Relaxed structures: amorphous In53Sn40Ga7 oxide

A learned potential made each cell by melting and quenching, and DFT then relaxed it at 0 K.

A cell of the glass, with its volume free (Ga2In20O63Sn15), relaxed in r2SCAN+rVV10:
100
Lattice="10.8684 0 0 0 10.8684 0 0 0 10.8684" pbc="T T T"
In 5.321 10.266 0.038
O 3.968 4.369 0.187
O 0.711 2.707 0.255
In 2.802 8.225 0.313
O 6.916 8.994 0.534
Ga 8.042 4.5 0.69
O 9.122 0.125 1.003
O 6.236 1.306 0.961
Sn 10.3 6.615 1.019
O 3.307 1.959 1.125
In 5.087 5.878 1.131
O 0.954 7.996 1.179
O 8.586 2.721 1.262
In 2.209 3.89 1.353
O 4.07 9.701 1.626
O 1.173 0.139 1.72
In 10.367 1.631 1.732
O 6.417 4.204 1.802
O 3.498 7.13 2.07
O 8.892 5.491 2.243
O 9.475 8.113 2.161
In 7.998 9.654 2.265
O 0.635 5.471 2.358
O 6.262 6.942 2.41
Sn 0.195 9.373 2.458
Sn 6.94 2.421 2.59
In 3.304 0.543 2.682
O 3.186 4.655 3.045
O 5.08 1.848 3.309
O 10.714 2.775 3.42
Sn 2.176 6.478 3.421
In 4.991 8.314 3.361
O 6.367 9.845 3.46
O 9.635 10.243 3.603
O 2.401 2.141 3.816
In 7.151 5.666 3.84
O 1.33 8.38 3.792
Sn 10.123 4.754 3.873
O 8.144 3.692 3.971
O 7.488 1.168 4.051
O 3.944 10.161 4.294
Sn 4.029 3.246 4.36
O 5.471 4.574 4.739
O 1.098 10.765 4.701
O 3.448 7.426 4.824
O 0.981 5.833 4.876
Sn 5.768 0.323 4.989
Sn 0.812 1.905 5.043
O 8.99 5.918 5.11
O 6.194 7.162 5.055
Sn 2.419 9.277 5.324
In 8.144 2.443 5.645
In 10.097 9.954 5.596
O 4.428 1.752 5.773
O 10.793 3.772 5.821
O 9.877 1.197 6.01
O 3.105 4.098 5.971
In 4.567 6.016 6.035
O 6.351 9.71 6.274
O 6.82 1.278 6.638
Sn 1.482 5.072 6.684
In 7.126 7.756 6.786
O 0.848 9.047 6.776
O 1.562 1.689 6.883
O 3.48 9.779 6.939
O 7.561 3.963 7.028
In 9.316 4.993 7.076
O 8.986 8.954 7.052
In 3.459 2.483 7.473
O 2.926 6.302 7.467
O 5.722 6.367 7.692
O 0.075 5.999 7.776
Sn 7.202 10.64 7.869
In 10.62 1.517 8.032
O 8.204 6.432 8.289
In 10.478 7.933 8.337
Sn 2.199 9.674 8.379
O 1.889 3.999 8.463
O 10.006 3.382 8.603
O 4.737 4.049 8.583
Sn 6.637 4.837 8.594
O 6.772 8.821 8.689
O 8.85 0.565 8.753
O 0.876 0.142 9.145
O 3.573 1.674 9.322
Sn 3.222 5.417 9.313
O 1.485 8.108 9.323
O 6.191 0.581 9.419
Ga 0.289 4.194 9.801
O 7.088 3.399 10.015
Sn 7.617 7.683 10.038
O 3.315 9.99 10.065
O 4.169 6.929 10.268
O 9.576 7.847 10.275
In 7.975 1.367 10.482
In 5.025 2.61 10.491
In 2.078 0.987 10.615
O 1.538 5.38 10.645
O 6.871 5.896 10.57
O 9.691 5.084 10.699

A cell of the glass, with its volume free (Ga3In19O63Sn15), relaxed in r2SCAN+rVV10:
100
Lattice="10.9819 0 0 0 10.9819 0 0 0 10.9819" pbc="T T T"
O 5.477 0.927 0.111
Sn 7.351 5.313 0.111
O 0.737 3.971 0.16
In 10.919 10.29 0.444
O 6.098 3.557 0.462
In 3.251 10.74 0.736
In 9.767 7.346 0.844
Ga 7.004 1.869 1.062
O 10.899 1.246 1.347
O 1.699 9.437 1.272
O 3.503 2.846 1.394
O 8.854 5.568 1.456
O 5.976 6.103 1.486
In 4.486 4.739 1.603
O 9.406 9.28 1.552
O 8.544 2.846 1.735
Sn 2.202 7.461 1.864
Sn 1.503 3.654 1.993
O 2.563 5.361 2.209
O 0.285 6.983 2.343
O 4.134 8.175 2.308
O 3.805 0.145 2.631
O 8.191 0.396 2.754
O 6.053 1.725 2.802
Sn 9.799 1.701 2.937
Ga 5.664 7.239 2.916
O 10.754 3.568 2.993
Sn 4.056 2.003 3.288
O 1.983 2.225 3.298
In 9.003 4.669 3.263
Sn 8.493 9.466 3.296
O 6.877 8.444 3.438
O 4.662 3.894 3.532
In 3.703 9.524 3.945
O 2.233 7.785 3.957
O 10.05 8.823 4.311
O 10.673 0.693 4.42
O 7.392 5.186 4.385
Sn 7.02 1.028 4.451
O 8.63 2.482 4.501
O 5.034 6.394 4.452
Sn 0.357 7.272 4.507
O 9.815 6.028 4.708
O 2.105 10.435 4.88
O 5.434 10.624 4.939
Sn 1.505 1.374 5.113
Sn 5.714 4.465 5.127
O 8.1 10.453 5.218
O 3.489 1.858 5.283
O 1.418 5.804 5.533
O 6.174 2.444 5.64
In 3.325 6.531 5.647
O 0.422 2.92 5.848
In 10.186 10.17 5.913
O 3.967 8.601 6.012
Ga 9.601 2.602 6.088
In 8.328 6.107 6.167
O 4.104 4.642 6.325
O 0.553 8.311 6.371
Sn 5.871 9.319 6.462
O 7.18 7.874 6.639
O 0.764 0.478 6.887
In 4.761 1.529 6.919
O 9.385 4.281 6.929
In 2.267 9.778 6.855
In 0.534 4.685 7.008
O 6.701 4.859 6.984
O 8.685 1.729 7.47
O 6.119 0.022 7.595
O 9.776 9.672 7.849
O 3.296 0.414 7.861
O 9.106 6.964 8
In 7.713 3.468 8.202
In 4.85 4.967 8.264
O 3.178 6.227 8.31
Sn 10.888 8.009 8.375
O 5.4 8.455 8.411
O 1.621 3.533 8.465
O 5.359 2.826 8.607
In 1.536 1.394 8.668
O 0.475 6.037 8.684
O 1.778 8.94 8.672
Sn 7.375 7.686 8.827
In 8.854 0.181 8.923
O 6.307 5.906 9.404
In 3.469 7.965 9.423
O 7.618 9.591 9.549
In 5.732 10.394 9.59
O 10.762 0.865 9.761
Sn 1.904 5.132 9.778
O 8.591 4.102 9.956
O 3.777 4.443 10.275
O 10.656 8.48 10.322
O 2.781 1.321 10.38
O 8.123 1.368 10.531
Sn 4.422 2.531 10.46
O 4.287 9.39 10.634
O 8.035 7.175 10.662
In 9.86 2.633 10.902
O 2.393 6.818 10.911

A cell of the glass, with its volume free (Ga3In19O61Sn14), relaxed in r2SCAN+rVV10:
97
Lattice="10.9046 0 0 0 10.9046 0 0 0 10.9046" pbc="T T T"
Sn 4.276 3.873 0.008
Sn 5.078 10.331 0.171
In 7.409 7.735 0.418
O 0.26 7.044 0.5
O 3.215 10.614 0.505
O 6.649 0.459 0.647
In 9.903 5.182 0.665
In 7.136 2.484 0.804
O 2.961 7.55 0.753
O 0.531 1.073 0.905
O 5.643 8.605 1.036
Sn 9.982 10.591 0.959
O 2.866 4.832 1.128
O 8.445 6.362 1.524
O 5.053 2.911 1.614
O 8.606 9.267 1.585
O 8.808 1.119 1.829
O 0.006 3.702 1.804
In 2.189 0.536 2.05
In 1.37 8.009 2.104
In 4.493 7.224 2.245
O 0.5 9.883 2.339
O 5.71 5.594 2.476
O 7.492 3.498 2.656
In 7.316 10.535 2.676
O 2.683 2.347 2.918
In 1.816 4.237 2.902
O 1.013 6.213 3.037
In 9.458 2.736 3.089
O 5.333 10.868 3.054
In 7.645 5.711 3.302
O 3.061 8.329 3.319
Sn 5.276 3.766 3.41
O 0.198 1.58 3.929
O 5.667 8.186 3.906
O 3.597 4.724 4.104
O 9.475 4.955 4.098
O 2.609 10.856 4.144
Sn 4.273 9.666 4.207
In 10.788 10.378 4.324
O 8.651 10.598 4.347
Ga 3.061 1.71 4.625
O 10.587 8.251 4.712
O 4.809 2.246 4.777
Sn 0.176 6.175 4.814
O 6.459 4.242 5.017
O 0.995 4.255 4.974
O 8.89 2.408 5.218
O 7.713 6.7 5.226
Sn 0.123 2.505 5.779
In 5.911 7.611 5.88
In 8.497 4.542 5.992
O 1.824 6.787 5.982
O 2.046 1.971 6.137
In 3.06 4.974 6.138
Sn 8.378 0.567 6.199
In 9.075 8.049 6.16
O 4.47 9.365 6.174
O 10.549 0.429 6.283
Sn 5.854 2.921 6.496
O 7.663 9.505 6.542
O 10.005 6.139 6.572
O 6.591 1.149 6.701
O 4.587 6.256 6.814
O 10.004 3.463 7.213
O 4.214 3.556 7.307
O 7.165 4.141 7.522
Sn 1.77 8.098 7.453
O 1.904 10.06 7.633
O 1.821 4.199 7.683
O 10.567 8.705 7.654
O 6.544 7.734 7.88
Ga 4.013 10.078 7.876
O 4.026 0.955 8.072
Sn 2.698 2.38 8.097
O 8.815 0.165 8.235
In 0 5.027 8.218
Sn 10.869 10.755 8.268
Ga 7.297 9.517 8.419
O 3.543 8.263 8.542
Sn 4.975 6.805 8.717
O 0.807 1.627 8.767
O 1.14 6.86 8.895
O 5.58 9.946 9.149
O 9.305 5.928 9.435
In 7.528 4.688 9.46
O 3.728 5.476 9.638
In 10.174 7.871 9.646
O 8.281 8.74 9.77
O 2.881 2.68 10.142
O 5.985 3.347 10.075
O 0.663 4.635 10.226
O 6.273 6.261 10.192
O 10.79 9.879 10.158
Sn 2.05 6.128 10.613
In 0.795 2.664 10.675
O 8.729 3.552 10.769

A cell of the glass, with its volume free (Ga2In20O63Sn15), relaxed in r2SCAN+rVV10:
100
Lattice="10.8531 0 0 0 10.8531 0 0 0 10.8531" pbc="T T T"
In 4.908 3.924 0.092
In 9.983 4.005 0.064
O 3.298 8.534 0.05
Ga 4.635 0.941 0.274
In 1.685 1.62 0.335
O 6.064 7.401 0.29
O 0.63 9.04 0.489
O 9.137 5.78 0.936
Sn 10.379 7.431 0.992
O 5.567 10.282 1.032
O 3.986 5.409 1.189
O 8.448 3.144 1.274
O 6.67 5.145 1.338
O 3.053 0.402 1.365
O 8.168 0.391 1.39
O 0.026 1.383 1.543
O 5.086 2.296 1.747
In 2.018 5.104 1.685
In 2.341 9.046 1.912
O 2.291 2.955 2.002
Sn 5.38 6.581 2.103
O 10.824 4.225 2.193
O 0.984 6.896 2.236
Ga 8.271 4.689 2.301
In 7.14 1.933 2.42
O 9.447 8.452 2.351
In 9.884 10.488 2.457
O 3.94 7.926 2.847
Sn 3.583 1.686 3.069
O 6.587 7.902 3.128
In 5.52 9.667 3.114
Sn 0.457 2.541 3.194
O 0.968 9.953 3.167
O 6.322 0.622 3.718
O 8.816 5.749 3.69
O 5.176 5.522 3.849
O 7.602 3.456 3.928
O 2.157 5.202 3.876
O 3.801 10.667 3.878
In 0.128 5.681 4.018
O 9.78 1.34 4.052
In 8.497 7.803 4.059
O 1.906 1.717 4.294
O 8.619 9.841 4.286
O 4.516 2.596 4.712
In 3.486 6.589 4.651
O 10.675 3.737 4.838
In 1.875 10.526 4.934
In 6.767 5.132 5.083
Sn 9.013 2.798 5.352
O 2.346 8.263 5.372
O 10.345 7.018 5.554
In 5.757 0.981 5.673
O 7.722 6.827 5.825
Sn 9.341 10.746 5.833
O 5.654 9.816 6.036
O 7.811 1.357 6.107
O 4.91 7.222 6.201
O 0.272 9.832 6.163
Sn 3.837 3.538 6.311
O 3.095 5.388 6.543
O 8.226 4.15 6.629
O 3.034 0.08 6.683
O 10.322 1.525 6.716
Sn 0.83 7.897 6.749
O 5.605 4.609 6.839
In 3.868 9.051 6.817
In 6.73 8.291 6.895
O 8.441 9.544 7.148
In 9.204 5.898 7.343
O 5.092 2.153 7.374
O 2.323 3.01 7.578
O 0.436 5.735 7.616
Sn 4.575 6.096 7.93
O 2.456 8.015 8.009
In 6.987 3.369 8.323
In 3.329 1.261 8.365
O 7.852 7.203 8.427
O 5.161 7.999 8.529
O 10.765 8.356 8.52
Sn 10.492 1.337 8.656
Sn 1.608 4.611 8.758
Sn 8.912 8.964 8.999
O 8.574 2.097 9.05
O 1.428 0.442 9.28
O 8.728 4.838 9.31
O 3.464 5.121 9.256
O 6.048 5.01 9.427
O 4.31 10.688 9.521
O 0.453 2.907 9.633
In 1.723 9.137 9.607
O 7.065 9.857 9.553
O 9.612 10.734 9.734
O 6.177 2.006 10.236
Sn 7.758 0.732 10.347
O 3.504 2.373 10.267
Sn 5.203 9.026 10.309
Sn 7.567 6.205 10.371
O 0.937 5.262 10.596
O 8.857 7.881 10.625

A cell of the glass, with its volume free (Ga3In19O61Sn14), relaxed in r2SCAN+rVV10:
97
Lattice="10.8192 0 0 0 10.8192 0 0 0 10.8192" pbc="T T T"
Sn 0.342 9.343 -0.001
In 6.959 10.109 0.177
Sn 1.345 4.302 0.264
O 8.16 5.698 0.662
O 7.785 8.283 0.694
O 2.103 9.954 0.774
O 4.947 10.614 0.797
O 9.749 10.366 0.921
O 4.601 7.898 0.951
Sn 6.486 6.788 1.097
O 10.642 7.707 1.17
Ga 8.82 4.013 1.313
O 5.106 5.356 1.315
O 2.32 5.795 1.278
In 2.722 1.158 1.578
O 10.653 4.702 1.747
O 1.97 3.124 1.772
O 9.819 2.251 1.886
O 7.454 0.382 1.959
O 4.587 2.152 2.057
O 7.459 3.614 2.518
Sn 5.564 0.517 2.619
In 5.379 3.894 2.637
In 1.122 6.728 2.566
In 9.034 7.95 2.624
In 9.553 0.373 2.841
O 7.298 6.851 2.952
O 1.046 1.074 3.128
Sn 0.448 3.144 3.113
O 3.54 10.771 3.297
O 5.934 9.496 3.448
O 2.151 8.146 3.735
O 10.011 9.363 3.734
O 10.414 6.711 3.967
Sn 4.003 8.981 4.211
O 6.088 1.315 4.44
O 9.79 3.561 4.438
In 7.775 3.068 4.523
Ga 2.141 0.698 4.633
O 5.691 4.327 4.606
O 1.321 4.462 4.557
O 4.66 7.111 4.57
O 8.632 0.901 4.668
O 3.148 2.241 4.948
In 6.712 6.549 4.906
Sn 7.03 10.312 5.131
In 0.659 8.434 5.249
Sn 10.205 5.335 5.472
O 7.695 8.397 5.466
O 8.174 5.188 5.639
O 0.766 1.634 5.668
O 2.588 9.985 5.687
In 4.972 2.625 5.793
O 5.179 9.799 5.804
Sn 1.867 3.278 6.209
In 3.835 6.254 6.278
In 9.84 0.866 6.456
O 6.983 2.82 6.474
O 1.93 6.946 6.459
O 10.613 9.769 6.613
O 10.272 7.031 6.662
O 3.646 4.219 6.805
O 5.928 6.221 6.977
O 7.838 10.663 6.981
O 0.321 4.348 7.075
In 8.974 8.651 7.171
Sn 3.943 10.178 7.304
O 4.898 1.179 7.526
O 4.151 8.1 7.506
In 7.063 4.6 7.614
O 2.342 2.173 7.845
O 9.249 2.218 7.92
In 7.029 1.49 8.173
In 1.115 6.95 8.329
Sn 5.896 7.734 8.387
O 8.744 5.331 8.481
O 7.822 7.961 8.707
Sn 10.05 3.852 8.781
O 6.038 3.302 8.933
O 2.77 10.266 8.887
In 4.021 2.948 8.956
Ga 1.743 1.129 9.238
O 10.509 8.221 9.263
O 5.462 9.486 9.331
O 0.223 0.176 9.565
O 0.267 5.499 9.722
O 7.866 0.565 9.764
O 0.601 2.797 9.915
O 3.029 4.616 9.861
O 5.65 6.416 9.857
O 2.633 7.643 9.863
In 9.142 6.788 10.045
O 3.082 1.675 10.399
O 8.87 3.312 10.404
Sn 3.748 9.375 10.529
In 9.593 1.371 10.608
Sn 3.792 6.233 10.805

A cell of the glass, with its volume free (Ga2In20O63Sn15), relaxed in r2SCAN+rVV10:
100
Lattice="10.9389 0 0 0 10.9389 0 0 0 10.9389" pbc="T T T"
O 2.388 8.13 0.186
Sn 5.344 3.241 0.256
O 10.53 7.455 0.287
O 10.575 10.093 0.417
Sn 3.659 6.586 0.698
Sn 6.448 10.577 0.91
O 4.806 5.037 1.225
O 7.756 9.125 1.34
O 6.064 1.526 1.415
In 1.892 3.472 1.351
O 6.903 3.936 1.419
O 3.757 2.537 1.521
O 1.975 5.649 1.506
In 8.486 2.711 1.581
In 9.612 5.974 1.588
O 0.787 1.585 1.707
In 0.747 8.682 1.679
O 7.489 6.455 1.795
O 2.243 10.071 2.082
O 8.509 0.901 2.441
O 9.743 4.125 2.531
O 3.954 7.197 2.637
O 5.166 10.324 2.553
Sn 4.572 1.346 2.926
In 6.028 5.328 3.015
O 9.668 7.487 3.045
Ga 1.25 0.439 3.096
In 7.703 8.253 3.206
O 1.527 4.023 3.314
In 3.606 9.113 3.342
O 1.394 7.583 3.412
Sn 2.577 5.785 3.485
O 10.877 9.926 3.51
O 2.837 0.861 3.945
O 4.214 4.643 3.881
Sn 9.423 0.277 4.049
O 6.222 7.252 4.147
O 0.021 1.571 4.202
Sn 10.734 3.694 4.215
O 7.856 10.01 4.407
Sn 10.78 7.698 4.732
O 5.118 1.764 4.762
O 6.817 4.585 4.902
O 10.655 5.67 5.256
O 9.22 2.985 5.393
O 2.36 6.2 5.407
O 3.668 9.446 5.382
In 4.847 3.756 5.648
O 1.098 3.422 5.729
O 9.116 7.923 5.872
In 3.413 0.611 5.967
In 6.56 6.497 6.015
O 9.799 0.049 6.21
O 0.859 8.657 6.197
Ga 7.91 3.789 6.429
In 8.079 9.727 6.454
In 2.884 7.948 6.605
In 10.712 2.026 6.725
Sn 1.077 5.162 6.748
O 4.816 5.675 6.783
O 6.345 2.964 6.966
O 1.486 0.673 7.063
O 3.659 2.531 7.057
O 7.93 5.459 7.241
O 6.881 8.228 7.297
Sn 0.247 10.038 7.606
O 7.159 0.197 7.747
O 2.208 6.368 7.834
O 4.418 0.098 7.876
In 8.967 7.078 7.908
O 8.989 2.84 8.007
O 0.743 3.553 8.083
Sn 5.344 1.861 8.23
O 4.073 8.258 8.363
O 10.647 5.925 8.464
O 9.578 9.042 8.49
In 5.801 9.47 8.565
O 10.383 0.654 8.835
In 2.283 2.323 8.776
In 4.453 6.042 8.754
O 1.435 8.98 8.791
Sn 8.354 1.214 9.096
In 10.127 3.998 9.471
In 1.231 6.979 9.624
O 4.128 2.683 9.667
O 5.974 4.673 9.7
O 6.615 1.986 9.795
O 7.984 7.43 9.834
In 3.072 9.741 9.888
O 2.042 0.608 10.001
O 2.897 5.577 10.059
O 7.839 10.538 10.257
O 5.089 10.111 10.444
O 0.914 3.054 10.5
O 5.311 7.181 10.55
Sn 9.089 8.954 10.588
O 9.365 2.08 10.718
Sn 0.239 1.019 10.819
O 8.897 4.963 10.819
Sn 6.973 5.959 10.841
